Relaxed structures from a DFT study of Cl substituting for Mo at the coincidence interface of tetragonal MoSi2(110) with Ti-terminated TiN(111)

They can include metastable forms and reference structures, such as a clean host or a free molecule. Learned potentials proposed many of the starting structures, and made any amorphous part.

A periodic cell (ClMo26Si54), relaxed in r2SCAN:
81
Lattice="9.6053 0 0 0 9.6053 0 4.8027 4.8027 11.7272" pbc="T T T"
Cl 9.591 8.676 0.417
Si 1.544 1.529 1.246
Si 8.034 1.53 1.247
Si 1.592 4.717 1.247
Si 4.789 4.695 1.237
Si 7.986 4.718 1.247
Si 4.789 1.563 1.256
Si 1.851 7.865 1.342
Si 4.789 7.934 1.261
Si 7.727 7.865 1.343
Si 3.171 3.118 2.581
Si 6.406 3.118 2.581
Si 9.592 3.15 2.589
Si 3.23 6.272 2.619
Si 6.348 6.272 2.619
Si 9.592 6.322 2.579
Si 3.199 9.59 2.594
Si 6.378 9.59 2.594
Si 9.591 9.664 2.713
Mo 1.587 7.94 3.848
Mo 7.99 7.94 3.848
Mo 1.587 4.743 3.873
Mo 4.789 4.725 3.882
Mo 7.991 4.743 3.873
Mo 4.789 7.934 3.875
Mo 4.789 11.149 3.882
Mo 1.604 11.166 3.909
Mo 7.974 11.166 3.909
Si 3.186 3.138 5.173
Si 6.391 3.138 5.173
Si 9.592 3.154 5.173
Si 3.189 6.342 5.169
Si 6.389 6.342 5.169
Si 9.592 6.341 5.156
Si 3.188 9.538 5.165
Si 6.39 9.538 5.165
Si 9.592 9.539 5.182
Si 4.789 4.734 6.506
Si 7.993 4.739 6.488
Si 11.19 4.739 6.488
Si 4.789 7.939 6.491
Si 7.985 7.933 6.492
Si 11.199 7.933 6.492
Si 4.789 11.133 6.493
Si 7.987 11.138 6.489
Si 11.196 11.138 6.489
Mo 3.189 6.331 7.777
Mo 6.388 6.33 7.777
Mo 9.592 6.34 7.768
Mo 3.186 9.527 7.772
Mo 6.392 9.526 7.772
Mo 9.592 9.526 7.777
Mo 6.4 12.736 7.772
Mo 9.592 12.734 7.77
Mo 12.783 12.736 7.772
Si 8.008 11.107 9.043
Si 11.175 11.107 9.043
Si 4.789 4.731 9.076
Si 8.006 4.761 9.055
Si 11.177 4.761 9.055
Si 4.789 7.929 9.071
Si 7.966 7.91 9.075
Si 11.217 7.911 9.076
Si 4.789 11.142 9.054
Si 6.527 12.698 10.302
Si 12.657 12.697 10.302
Si 6.33 6.271 10.444
Si 12.853 6.271 10.444
Si 9.591 6.353 10.394
Si 6.386 9.53 10.388
Si 9.592 9.496 10.396
Si 12.798 9.53 10.388
Si 9.591 12.726 10.377
Mo 4.789 11.103 11.634
Mo 4.789 7.943 11.687
Mo 7.99 7.934 11.689
Mo 11.192 7.934 11.688
Mo 8.001 11.122 11.687
Mo 11.182 11.123 11.687
Mo 8.024 14.345 11.686
Mo 11.158 14.345 11.686

A periodic cell (ClMo23N27Si48Ti36), relaxed in r2SCAN with the first 30 atoms held:
135
Lattice="9.0347 0 0 4.4959 7.8367 0 1.122 0.6498 23.1592" pbc="T T T"
N 4.575 0.824 18.735
N 7.619 0.826 18.731
N 10.599 6.022 18.735
N 1.582 0.815 18.808
N 3.077 3.427 18.798
N 6.093 3.426 18.796
N 9.101 3.43 18.808
N 4.576 6.045 18.796
N 7.597 6.046 18.795
Ti 10.593 7.781 19.708
Ti 4.598 2.538 19.904
Ti 7.581 2.529 19.942
Ti 9.111 5.201 19.949
Ti 12.098 5.189 19.904
Ti 7.618 7.779 19.949
Ti 13.574 7.781 19.942
Ti 10.602 2.553 20.034
Ti 6.102 5.18 20.008
Si 3.794 1.314 22.154
Si 8.425 1.292 22.162
Si 6.063 2.586 22.18
Si 10.635 5.101 22.154
Si 12.868 6.437 22.18
Si 8.304 6.455 22.191
Mo 10.596 7.782 22.228
Mo 3.839 3.869 22.322
Mo 8.341 3.868 22.303
Mo 6.079 7.775 22.303
Si 10.629 2.568 22.502
Si 6.068 5.16 22.481
Mo 3.85 1.244 1.336
Si 6.108 2.556 1.335
Si 8.353 3.862 1.333
Mo 10.609 5.174 1.336
Si 3.835 6.479 1.335
Si 8.365 6.483 1.284
Si 6.087 7.778 1.333
Si 10.597 7.776 1.278
Mo 8.35 1.24 1.377
Si 1.61 2.571 1.403
Si 3.816 3.848 1.394
Mo 6.111 5.179 1.37
Si 2.741 0.597 3.598
Si 7.242 0.594 3.609
Si 4.968 1.882 3.595
Si 9.48 1.89 3.614
Mo 2.716 3.205 3.617
Mo 7.237 3.201 3.607
Si 4.993 4.522 3.593
Si 9.503 4.525 3.596
Si 7.224 5.815 3.587
Si 11.726 5.819 3.593
Mo 4.963 7.128 3.612
Mo 9.484 7.124 3.6
Si 3.824 3.843 5.817
Mo 6.117 5.146 5.825
Si 8.383 6.482 5.819
Mo 3.855 1.24 5.87
Mo 8.362 1.256 5.871
Si 6.118 2.552 5.86
Si 10.653 2.563 5.881
Si 8.36 3.85 5.857
Mo 10.627 5.163 5.869
Si 12.889 6.477 5.87
Si 6.087 7.764 5.871
Si 10.585 7.759 5.867
Si 4.994 4.445 7.948
Si 7.273 5.78 7.972
Si 7.271 0.582 8.074
Si 9.488 1.854 8.059
Mo 2.762 3.217 8.125
Mo 4.981 7.105 8.057
Mo 9.446 7.089 8.136
Si 2.718 0.569 8.183
Si 4.979 1.9 8.169
Mo 7.24 3.21 8.156
Si 9.5 4.513 8.158
Si 11.764 5.813 8.167
Si 10.487 2.63 10.104
Cl 5.53 5.594 10.132
Si 10.613 7.886 10.144
Mo 8.369 1.226 10.298
Mo 3.854 1.264 10.368
Mo 10.621 5.19 10.363
Si 6.167 2.522 10.56
Si 8.336 3.817 10.556
Si 8.607 6.642 10.731
Si 3.476 3.676 10.815
Si 12.59 6.655 10.822
Si 1.578 0.376 10.861
Ti 10.64 2.564 12.651
Ti 6.066 5.192 12.707
Ti 10.549 7.747 12.677
Ti 4.612 2.6 12.785
Ti 7.584 2.588 12.808
Ti 9.055 5.164 12.777
Ti 7.567 7.771 12.83
Ti 12.107 5.177 12.854
Ti 13.611 7.79 12.876
N 3.081 1.702 13.919
N 6.097 1.688 13.902
N 9.11 1.712 13.919
N 4.603 4.319 13.936
N 7.557 4.321 13.905
N 10.588 4.292 13.919
N 6.076 6.897 13.945
N 9.086 6.9 13.944
N 12.084 6.922 13.96
Ti 1.567 0.837 15.134
Ti 4.61 0.825 15.08
Ti 7.575 0.82 15.101
Ti 3.068 3.427 15.111
Ti 6.088 3.448 15.119
Ti 9.1 3.428 15.111
Ti 4.586 6.037 15.132
Ti 7.571 6.032 15.112
Ti 10.588 6.058 15.102
N 4.574 2.567 16.344
N 7.606 2.57 16.349
N 7.572 7.792 16.346
N 10.585 7.786 16.32
N 10.607 2.564 16.351
N 6.088 5.174 16.38
N 9.089 5.159 16.351
N 12.105 5.157 16.354
N 13.618 7.796 16.355
Ti 6.098 1.707 17.547
Ti 9.072 6.904 17.549
Ti 12.122 6.91 17.548
Ti 3.084 1.69 17.592
Ti 9.105 1.691 17.598
Ti 4.592 4.305 17.618
Ti 7.586 4.302 17.632
Ti 10.605 4.296 17.591
Ti 6.079 6.907 17.637

A periodic cell (ClMo23N27Si48Ti36), relaxed in r2SCAN with the first 30 atoms held:
135
Lattice="9.0347 0 0 4.4959 7.8367 0 1.122 0.6498 23.1592" pbc="T T T"
N 4.575 0.824 18.735
N 7.619 0.826 18.731
N 10.599 6.022 18.735
N 1.582 0.815 18.808
N 3.077 3.427 18.798
N 6.093 3.426 18.796
N 9.101 3.43 18.808
N 4.576 6.045 18.796
N 7.597 6.046 18.795
Ti 10.593 7.781 19.708
Ti 4.598 2.538 19.904
Ti 7.581 2.529 19.942
Ti 9.111 5.201 19.949
Ti 12.098 5.189 19.904
Ti 7.618 7.779 19.949
Ti 13.574 7.781 19.942
Ti 10.602 2.553 20.034
Ti 6.102 5.18 20.008
Si 3.794 1.314 22.154
Si 8.425 1.292 22.162
Si 6.063 2.586 22.18
Si 10.635 5.101 22.154
Si 12.868 6.437 22.18
Si 8.304 6.455 22.191
Mo 10.596 7.782 22.228
Mo 3.839 3.869 22.322
Mo 8.341 3.868 22.303
Mo 6.079 7.775 22.303
Si 10.629 2.568 22.502
Si 6.068 5.16 22.481
Mo 3.852 1.246 1.339
Si 6.11 2.558 1.346
Si 8.355 3.865 1.342
Mo 10.611 5.175 1.34
Si 3.838 6.479 1.344
Si 8.365 6.483 1.294
Si 6.088 7.777 1.343
Si 10.597 7.775 1.288
Mo 8.352 1.242 1.381
Si 1.615 2.572 1.413
Si 3.82 3.85 1.405
Mo 6.113 5.178 1.378
Si 2.747 0.597 3.609
Si 7.249 0.595 3.615
Si 4.973 1.887 3.608
Si 9.486 1.892 3.622
Mo 2.725 3.204 3.63
Mo 7.241 3.207 3.626
Si 4.997 4.524 3.628
Si 9.505 4.527 3.609
Si 7.225 5.814 3.625
Si 11.729 5.814 3.614
Mo 4.968 7.125 3.624
Mo 9.484 7.126 3.607
Si 10.603 7.762 5.845
Mo 3.864 1.246 5.89
Mo 8.382 1.242 5.869
Si 6.137 2.569 5.884
Si 10.647 2.564 5.875
Si 3.854 3.857 5.876
Si 8.369 3.857 5.911
Mo 6.11 5.167 5.884
Mo 10.631 5.163 5.876
Si 8.377 6.468 5.858
Si 12.895 6.465 5.897
Si 6.09 7.759 5.876
Si 7.293 0.581 8.058
Si 5 1.91 8.132
Si 9.492 1.878 8.097
Mo 2.755 3.206 8.125
Si 7.237 5.789 8.129
Si 11.72 5.799 8.148
Mo 9.473 7.123 8.107
Si 2.722 0.592 8.151
Mo 7.261 3.209 8.156
Si 4.999 4.508 8.205
Mo 4.968 7.103 8.174
Si 9.548 4.534 8.262
Si 10.574 8.05 10.107
Si 10.594 2.664 10.179
Mo 8.325 1.207 10.328
Si 8.191 6.601 10.319
Mo 3.862 1.264 10.354
Mo 6.208 5.151 10.406
Si 6.144 2.611 10.524
Si 8.424 3.728 10.515
Si 3.803 3.845 10.468
Si 4.098 6.489 10.521
Si 6.061 7.97 10.566
Cl 10.558 5.826 11.264
Ti 10.607 2.525 12.659
Ti 4.594 2.591 12.747
Ti 8.88 5.202 12.71
Ti 12.27 5.186 12.684
Ti 7.566 7.767 12.739
Ti 10.578 7.821 12.708
Ti 7.572 2.584 12.783
Ti 13.619 7.787 12.789
Ti 6.064 5.198 12.963
N 10.595 4.295 13.823
N 3.086 1.694 13.882
N 6.081 1.706 13.9
N 9.089 1.701 13.895
N 6.074 6.946 13.945
N 9.079 6.916 13.882
N 12.1 6.92 13.883
N 4.576 4.282 13.965
N 7.568 4.277 13.968
Ti 10.595 6.02 15.017
Ti 1.574 0.832 15.098
Ti 4.59 0.813 15.056
Ti 7.583 0.818 15.075
Ti 3.084 3.434 15.093
Ti 6.078 3.423 15.132
Ti 9.081 3.43 15.105
Ti 4.546 6.047 15.146
Ti 7.597 6.053 15.143
N 4.56 2.557 16.343
N 7.614 2.56 16.347
N 10.604 2.567 16.336
N 9.101 5.16 16.332
N 12.091 5.158 16.333
N 7.57 7.8 16.343
N 10.588 7.777 16.297
N 13.615 7.801 16.344
N 6.084 5.178 16.388
Ti 6.096 1.706 17.545
Ti 9.079 6.902 17.542
Ti 12.113 6.907 17.54
Ti 3.079 1.688 17.583
Ti 9.106 1.684 17.592
Ti 4.588 4.306 17.619
Ti 7.587 4.299 17.633
Ti 10.606 4.306 17.572
Ti 6.077 6.907 17.637

A periodic cell (ClMo23N27Si48Ti36), relaxed in r2SCAN with the first 30 atoms held:
135
Lattice="9.0347 0 0 4.4959 7.8367 0 1.122 0.6498 23.1592" pbc="T T T"
N 4.575 0.824 18.735
N 7.619 0.826 18.731
N 10.599 6.022 18.735
N 1.582 0.815 18.808
N 3.077 3.427 18.798
N 6.093 3.426 18.796
N 9.101 3.43 18.808
N 4.576 6.045 18.796
N 7.597 6.046 18.795
Ti 10.593 7.781 19.708
Ti 4.598 2.538 19.904
Ti 7.581 2.529 19.942
Ti 9.111 5.201 19.949
Ti 12.098 5.189 19.904
Ti 7.618 7.779 19.949
Ti 13.574 7.781 19.942
Ti 10.602 2.553 20.034
Ti 6.102 5.18 20.008
Si 3.794 1.314 22.154
Si 8.425 1.292 22.162
Si 6.063 2.586 22.18
Si 10.635 5.101 22.154
Si 12.868 6.437 22.18
Si 8.304 6.455 22.191
Mo 10.596 7.782 22.228
Mo 3.839 3.869 22.322
Mo 8.341 3.868 22.303
Mo 6.079 7.775 22.303
Si 10.629 2.568 22.502
Si 6.068 5.16 22.481
Mo 3.828 1.261 1.337
Si 6.085 2.574 1.343
Si 8.33 3.88 1.341
Mo 10.586 5.19 1.336
Si 3.813 6.495 1.341
Si 8.341 6.5 1.295
Si 6.065 7.794 1.343
Si 10.574 7.793 1.288
Mo 8.328 1.258 1.38
Si 1.588 2.588 1.414
Si 3.795 3.867 1.405
Mo 6.088 5.195 1.377
Si 2.698 0.631 3.606
Si 7.201 0.63 3.623
Si 4.924 1.919 3.605
Si 9.434 1.924 3.631
Mo 2.672 3.239 3.626
Mo 7.188 3.241 3.618
Si 4.947 4.556 3.629
Si 9.454 4.556 3.6
Si 7.176 5.848 3.62
Si 11.681 5.848 3.602
Mo 4.922 7.156 3.621
Mo 9.438 7.157 3.606
Si 8.301 6.52 5.849
Mo 3.794 1.296 5.868
Mo 8.3 1.298 5.877
Si 6.06 2.61 5.879
Si 10.569 2.601 5.902
Si 3.778 3.897 5.871
Si 8.283 3.896 5.878
Mo 6.041 5.205 5.894
Mo 10.553 5.201 5.859
Si 12.826 6.525 5.867
Si 6.019 7.818 5.872
Si 10.538 7.819 5.877
Si 2.661 0.671 8.129
Si 4.916 1.956 8.137
Mo 2.655 3.268 8.123
Si 9.409 4.558 8.135
Si 11.632 5.865 8.07
Mo 4.88 7.191 8.126
Mo 9.383 7.164 8.084
Si 7.201 0.671 8.158
Si 9.36 1.917 8.19
Mo 7.147 3.286 8.197
Si 4.886 4.586 8.179
Si 7.138 5.901 8.168
Si 10.487 2.611 10.18
Si 10.403 7.749 10.172
Mo 3.849 1.312 10.343
Mo 10.527 5.228 10.334
Si 12.754 6.317 10.266
Mo 5.951 5.395 10.39
Si 5.989 2.88 10.508
Si 8.223 3.927 10.531
Si 8.271 6.522 10.477
Si 6.1 7.974 10.457
Si 3.627 3.817 10.567
Cl 7.931 0.954 11.223
Ti 10.714 2.568 12.661
Ti 7.594 7.757 12.745
Ti 10.607 7.761 12.695
Ti 4.609 2.575 12.755
Ti 7.595 2.592 12.81
Ti 9.103 5.169 12.75
Ti 12.166 5.176 12.751
Ti 13.698 7.657 12.777
Ti 6.136 5.119 12.916
N 3.119 1.667 13.889
N 6.106 1.673 13.9
N 9.169 1.677 13.864
N 4.596 4.279 13.935
N 10.629 4.302 13.88
N 6.137 6.89 13.938
N 9.107 6.901 13.889
N 12.125 6.902 13.897
N 7.647 4.29 13.953
Ti 1.6 0.803 15.106
Ti 4.62 0.805 15.062
Ti 7.64 0.801 15.067
Ti 3.09 3.421 15.09
Ti 6.118 3.409 15.143
Ti 9.13 3.423 15.1
Ti 4.596 6.032 15.127
Ti 7.621 6.031 15.129
Ti 10.626 6.04 15.058
N 10.626 2.548 16.343
N 4.585 2.555 16.341
N 7.634 2.551 16.341
N 9.126 5.149 16.343
N 12.117 5.152 16.339
N 7.592 7.789 16.342
N 10.61 7.776 16.303
N 13.634 7.786 16.343
N 6.104 5.162 16.381
Ti 6.107 1.699 17.546
Ti 9.084 6.899 17.544
Ti 12.126 6.907 17.543
Ti 3.092 1.687 17.583
Ti 9.111 1.684 17.591
Ti 4.599 4.303 17.619
Ti 7.597 4.297 17.631
Ti 10.615 4.295 17.584
Ti 6.085 6.905 17.628

A periodic cell (ClMo23N27Si48Ti36), relaxed in r2SCAN with the first 30 atoms held:
135
Lattice="9.0347 0 0 4.4959 7.8367 0 1.122 0.6498 23.1592" pbc="T T T"
N 4.575 0.824 18.735
N 7.619 0.826 18.731
N 10.599 6.022 18.735
N 1.582 0.815 18.808
N 3.077 3.427 18.798
N 6.093 3.426 18.796
N 9.101 3.43 18.808
N 4.576 6.045 18.796
N 7.597 6.046 18.795
Ti 10.593 7.781 19.708
Ti 4.598 2.538 19.904
Ti 7.581 2.529 19.942
Ti 9.111 5.201 19.949
Ti 12.098 5.189 19.904
Ti 7.618 7.779 19.949
Ti 13.574 7.781 19.942
Ti 10.602 2.553 20.034
Ti 6.102 5.18 20.008
Si 3.794 1.314 22.154
Si 8.425 1.292 22.162
Si 6.063 2.586 22.18
Si 10.635 5.101 22.154
Si 12.868 6.437 22.18
Si 8.304 6.455 22.191
Mo 10.596 7.782 22.228
Mo 3.839 3.869 22.322
Mo 8.341 3.868 22.303
Mo 6.079 7.775 22.303
Si 10.629 2.568 22.502
Si 6.068 5.16 22.481
Mo 3.842 1.247 1.339
Si 6.099 2.559 1.344
Si 8.346 3.866 1.346
Mo 10.601 5.177 1.339
Si 3.828 6.481 1.344
Si 8.356 6.485 1.294
Si 6.079 7.78 1.346
Si 10.587 7.777 1.291
Mo 8.341 1.244 1.379
Si 1.602 2.574 1.413
Si 3.811 3.853 1.406
Mo 6.104 5.181 1.376
Si 2.727 0.6 3.619
Si 7.224 0.597 3.62
Si 4.953 1.888 3.606
Si 9.464 1.894 3.627
Mo 2.702 3.21 3.625
Mo 7.222 3.207 3.619
Si 4.981 4.53 3.633
Si 9.485 4.53 3.619
Si 7.212 5.822 3.607
Si 11.71 5.821 3.606
Mo 4.948 7.133 3.62
Mo 9.465 7.127 3.615
Mo 8.342 1.244 5.874
Mo 3.833 1.252 5.881
Si 6.098 2.56 5.882
Si 10.629 2.568 5.884
Si 3.813 3.853 5.852
Si 8.325 3.865 5.888
Mo 6.085 5.169 5.854
Mo 10.601 5.165 5.881
Si 8.336 6.473 5.892
Si 12.863 6.479 5.882
Si 6.068 7.762 5.889
Si 10.559 7.76 5.88
Si 9.442 1.88 8.046
Si 4.989 4.534 7.985
Si 2.707 0.58 8.149
Si 7.223 0.595 8.097
Mo 2.72 3.22 8.15
Mo 7.22 3.206 8.139
Si 9.459 4.523 8.149
Mo 4.947 7.13 8.139
Mo 9.421 7.101 8.142
Si 4.958 1.943 8.196
Si 11.76 5.797 8.196
Si 7.143 5.782 8.387
Si 10.449 2.463 10.113
Si 10.556 7.758 10.18
Mo 8.325 1.233 10.33
Mo 3.835 1.228 10.371
Mo 10.582 5.177 10.372
Si 8.339 3.808 10.54
Si 8.324 6.466 10.549
Si 6.027 7.8 10.542
Si 6.139 2.327 10.575
Si 12.682 6.629 10.576
Cl 5.31 4.72 10.707
Si 3.327 3.571 10.751
Ti 10.626 2.568 12.639
Ti 10.584 7.776 12.675
Ti 4.603 2.548 12.801
Ti 7.6 2.566 12.793
Ti 6.164 5.217 12.802
Ti 9.073 5.169 12.751
Ti 12.108 5.189 12.8
Ti 7.572 7.764 12.752
Ti 13.614 7.782 12.794
N 3.087 1.687 13.901
N 6.112 1.686 13.913
N 9.123 1.697 13.888
N 4.604 4.312 13.88
N 7.597 4.306 13.93
N 10.607 4.303 13.9
N 6.087 6.912 13.931
N 9.092 6.912 13.893
N 12.111 6.927 13.914
Ti 1.583 0.824 15.102
Ti 4.608 0.812 15.065
Ti 7.603 0.817 15.088
Ti 3.086 3.433 15.106
Ti 6.085 3.443 15.109
Ti 9.109 3.429 15.101
Ti 4.586 6.028 15.109
Ti 7.605 6.05 15.13
Ti 10.604 6.058 15.065
N 4.579 2.566 16.339
N 7.617 2.567 16.343
N 10.613 2.56 16.341
N 9.103 5.159 16.341
N 12.111 5.159 16.339
N 7.577 7.793 16.341
N 10.596 7.783 16.309
N 13.624 7.794 16.343
N 6.094 5.175 16.372
Ti 6.101 1.709 17.544
Ti 9.076 6.902 17.548
Ti 12.125 6.906 17.544
Ti 3.087 1.689 17.58
Ti 9.11 1.689 17.599
Ti 4.596 4.307 17.619
Ti 7.589 4.299 17.629
Ti 10.609 4.301 17.58
Ti 6.078 6.907 17.629

A periodic cell (ClMo23N27Si48Ti36), relaxed in r2SCAN with the first 30 atoms held:
135
Lattice="9.0347 0 0 4.4959 7.8367 0 1.122 0.6498 23.1592" pbc="T T T"
N 4.575 0.824 18.735
N 7.619 0.826 18.731
N 10.599 6.022 18.735
N 1.582 0.815 18.808
N 3.077 3.427 18.798
N 6.093 3.426 18.796
N 9.101 3.43 18.808
N 4.576 6.045 18.796
N 7.597 6.046 18.795
Ti 10.593 7.781 19.708
Ti 4.598 2.538 19.904
Ti 7.581 2.529 19.942
Ti 9.111 5.201 19.949
Ti 12.098 5.189 19.904
Ti 7.618 7.779 19.949
Ti 13.574 7.781 19.942
Ti 10.602 2.553 20.034
Ti 6.102 5.18 20.008
Si 3.794 1.314 22.154
Si 8.425 1.292 22.162
Si 6.063 2.586 22.18
Si 10.635 5.101 22.154
Si 12.868 6.437 22.18
Si 8.304 6.455 22.191
Mo 10.596 7.782 22.228
Mo 3.839 3.869 22.322
Mo 8.341 3.868 22.303
Mo 6.079 7.775 22.303
Si 10.629 2.568 22.502
Si 6.068 5.16 22.481
Mo 3.847 1.243 1.337
Si 6.105 2.555 1.335
Si 8.35 3.861 1.334
Mo 10.606 5.173 1.337
Si 3.832 6.478 1.335
Si 8.362 6.482 1.284
Si 6.083 7.777 1.334
Si 10.594 7.775 1.277
Mo 8.347 1.239 1.378
Si 1.607 2.57 1.405
Si 3.812 3.847 1.394
Mo 6.107 5.178 1.371
Si 2.733 0.595 3.597
Si 7.236 0.591 3.61
Si 4.961 1.88 3.594
Si 9.473 1.887 3.615
Mo 2.711 3.202 3.619
Mo 7.23 3.198 3.609
Si 4.985 4.519 3.595
Si 9.498 4.522 3.599
Si 7.217 5.812 3.586
Si 11.719 5.815 3.596
Mo 4.956 7.125 3.614
Mo 9.477 7.122 3.6
Si 3.821 3.842 5.831
Mo 6.104 5.141 5.826
Si 8.378 6.482 5.808
Mo 3.841 1.238 5.871
Mo 8.354 1.251 5.874
Si 6.109 2.548 5.86
Si 10.642 2.56 5.878
Si 8.35 3.846 5.859
Mo 10.616 5.154 5.871
Si 12.88 6.466 5.874
Si 6.072 7.763 5.871
Si 10.576 7.753 5.873
Si 7.271 5.764 7.944
Si 4.981 4.456 7.98
Si 7.267 0.578 8.067
Si 9.48 1.857 8.069
Mo 2.76 3.22 8.137
Mo 4.966 7.095 8.068
Mo 9.444 7.089 8.126
Si 2.715 0.575 8.165
Si 4.968 1.891 8.164
Mo 7.222 3.203 8.157
Si 9.483 4.51 8.164
Si 11.763 5.809 8.187
Si 10.512 2.608 10.117
Cl 6.03 5.893 10.143
Si 10.604 7.917 10.134
Mo 8.37 1.23 10.299
Mo 3.832 1.249 10.364
Mo 10.589 5.181 10.367
Si 6.151 2.582 10.541
Si 8.379 3.776 10.584
Si 3.53 3.705 10.761
Si 8.647 6.674 10.778
Si 12.544 6.674 10.806
Si 1.574 0.335 10.863
Ti 10.647 2.587 12.649
Ti 6.08 5.188 12.704
Ti 10.571 7.745 12.677
Ti 4.62 2.603 12.771
Ti 7.585 2.59 12.806
Ti 9.061 5.167 12.789
Ti 12.128 5.18 12.823
Ti 7.582 7.791 12.861
Ti 13.608 7.791 12.877
N 3.088 1.715 13.922
N 6.1 1.691 13.9
N 9.114 1.714 13.918
N 4.612 4.321 13.923
N 7.563 4.321 13.911
N 10.603 4.296 13.913
N 6.081 6.901 13.944
N 9.098 6.903 13.949
N 12.092 6.914 13.961
Ti 1.571 0.841 15.134
Ti 4.617 0.829 15.085
Ti 7.58 0.82 15.098
Ti 3.077 3.427 15.109
Ti 6.093 3.448 15.119
Ti 9.103 3.427 15.11
Ti 4.593 6.039 15.126
Ti 7.574 6.034 15.116
Ti 10.598 6.056 15.097
N 4.578 2.57 16.345
N 7.611 2.571 16.348
N 7.575 7.794 16.347
N 10.591 7.786 16.32
N 10.61 2.566 16.351
N 6.09 5.174 16.38
N 9.094 5.16 16.351
N 12.111 5.159 16.352
N 13.62 7.797 16.353
Ti 6.1 1.708 17.545
Ti 12.123 6.91 17.549
Ti 3.085 1.691 17.591
Ti 9.107 1.692 17.599
Ti 4.594 4.307 17.618
Ti 7.588 4.303 17.633
Ti 10.607 4.297 17.59
Ti 6.08 6.908 17.636
Ti 9.073 6.904 17.551

A slab (ClMo23N27Si48Ti36, net moment 4.4 μB), relaxed in r2SCAN with the first 30 atoms held:
135
Lattice="9.0347 0 0 4.4959 7.8367 0 0 0 33.79" pbc="T T F"
N 1.582 0.814 12.535
N 4.575 0.823 12.461
N 7.62 0.825 12.458
N 3.077 3.426 12.525
N 6.094 3.425 12.522
N 9.102 3.429 12.535
N 4.577 6.044 12.522
N 7.598 6.045 12.522
N 10.599 6.021 12.461
Ti 10.594 7.78 13.434
Ti 4.599 2.537 13.63
Ti 3.063 5.188 13.63
Ti 7.581 2.528 13.669
Ti 6.103 5.179 13.734
Ti 9.111 5.2 13.676
Ti 4.539 7.78 13.669
Ti 7.618 7.778 13.676
Ti 1.567 2.552 13.761
Si 3.794 1.313 15.881
Si 8.425 1.291 15.889
Si 6.064 2.585 15.906
Si 10.635 5.1 15.881
Si 3.833 6.436 15.906
Si 8.305 6.454 15.917
Mo 3.84 3.868 16.049
Mo 8.342 3.867 16.03
Mo 6.08 7.774 16.03
Mo 10.596 7.781 15.954
Si 1.594 2.567 16.229
Si 6.069 5.159 16.208
Cl 4.587 4.301 4.668
Ti 1.569 2.553 6.51
Ti 4.592 2.564 6.483
Ti 7.612 2.557 6.512
Ti 3.083 5.169 6.483
Ti 6.089 5.171 6.483
Ti 9.098 5.174 6.504
Ti 4.58 7.792 6.512
Ti 7.589 7.779 6.504
Ti 10.597 7.781 6.506
N 3.082 1.688 7.606
N 6.1 1.689 7.603
N 9.113 1.689 7.616
N 4.585 4.3 7.633
N 7.598 4.299 7.61
N 10.607 4.296 7.606
N 6.084 6.913 7.61
N 9.094 6.911 7.613
N 12.109 6.913 7.603
Ti 1.583 0.816 8.827
Ti 4.591 0.823 8.804
Ti 7.608 0.818 8.805
Ti 3.075 3.425 8.822
Ti 6.099 3.425 8.82
Ti 9.104 3.43 8.827
Ti 4.58 6.048 8.82
Ti 7.586 6.038 8.821
Ti 10.607 6.035 8.804
N 10.597 7.782 10.044
N 1.576 2.557 10.074
N 4.58 2.566 10.063
N 7.61 2.566 10.068
N 3.078 5.158 10.063
N 6.089 5.171 10.082
N 9.097 5.16 10.066
N 4.586 7.786 10.068
N 7.577 7.785 10.066
Ti 3.088 1.688 11.318
Ti 6.1 1.703 11.271
Ti 9.103 1.683 11.322
Ti 4.594 4.305 11.332
Ti 10.609 4.301 11.318
Ti 9.075 6.9 11.272
Ti 12.121 6.906 11.271
Ti 7.589 4.301 11.352
Ti 6.081 6.904 11.352
Si 2.709 0.593 18.235
Si 7.218 0.591 18.184
Mo 4.967 1.898 18.226
Si 7.224 3.209 18.236
Si 9.471 4.516 18.235
Mo 11.727 5.826 18.226
Si 4.953 7.131 18.236
Si 9.48 7.135 18.186
Mo 9.466 1.894 18.266
Si 2.727 3.223 18.307
Si 4.937 4.503 18.296
Mo 7.229 5.831 18.264
Si 3.853 1.251 20.502
Si 8.357 1.251 20.521
Si 1.558 2.546 20.527
Si 6.082 2.543 20.5
Mo 3.832 3.863 20.521
Mo 8.35 3.858 20.506
Si 6.104 5.179 20.528
Si 10.612 5.182 20.502
Si 3.807 6.472 20.5
Si 8.335 6.471 20.521
Mo 6.075 7.785 20.506
Mo 10.594 7.78 20.502
Si 2.704 0.587 22.768
Si 7.21 0.587 22.77
Mo 4.964 1.904 22.766
Mo 9.48 1.901 22.785
Si 2.714 3.216 22.78
Si 7.225 3.218 22.768
Si 4.959 4.516 22.8
Si 9.463 4.515 22.768
Mo 7.214 5.822 22.759
Mo 11.73 5.82 22.766
Si 4.961 7.128 22.768
Si 9.471 7.129 22.789
Si 3.85 1.258 25.042
Si 6.079 2.548 25.042
Mo 3.849 3.873 25.031
Mo 8.345 3.865 25.011
Si 10.616 5.176 25.042
Si 3.809 6.467 25.042
Mo 6.08 7.777 25.011
Mo 10.575 7.769 25.029
Si 8.364 1.255 25.062
Si 1.563 2.549 25.063
Si 6.131 5.195 25.108
Si 8.296 6.448 25.106
Si 2.675 0.605 27.248
Mo 4.964 1.903 27.192
Mo 9.481 1.903 27.196
Si 7.254 3.201 27.248
Si 9.464 4.481 27.247
Mo 11.73 5.822 27.192
Si 4.96 7.161 27.248
Si 7.183 0.571 27.314
Si 2.746 3.234 27.315
Si 4.931 4.5 27.295
Si 9.493 7.143 27.294
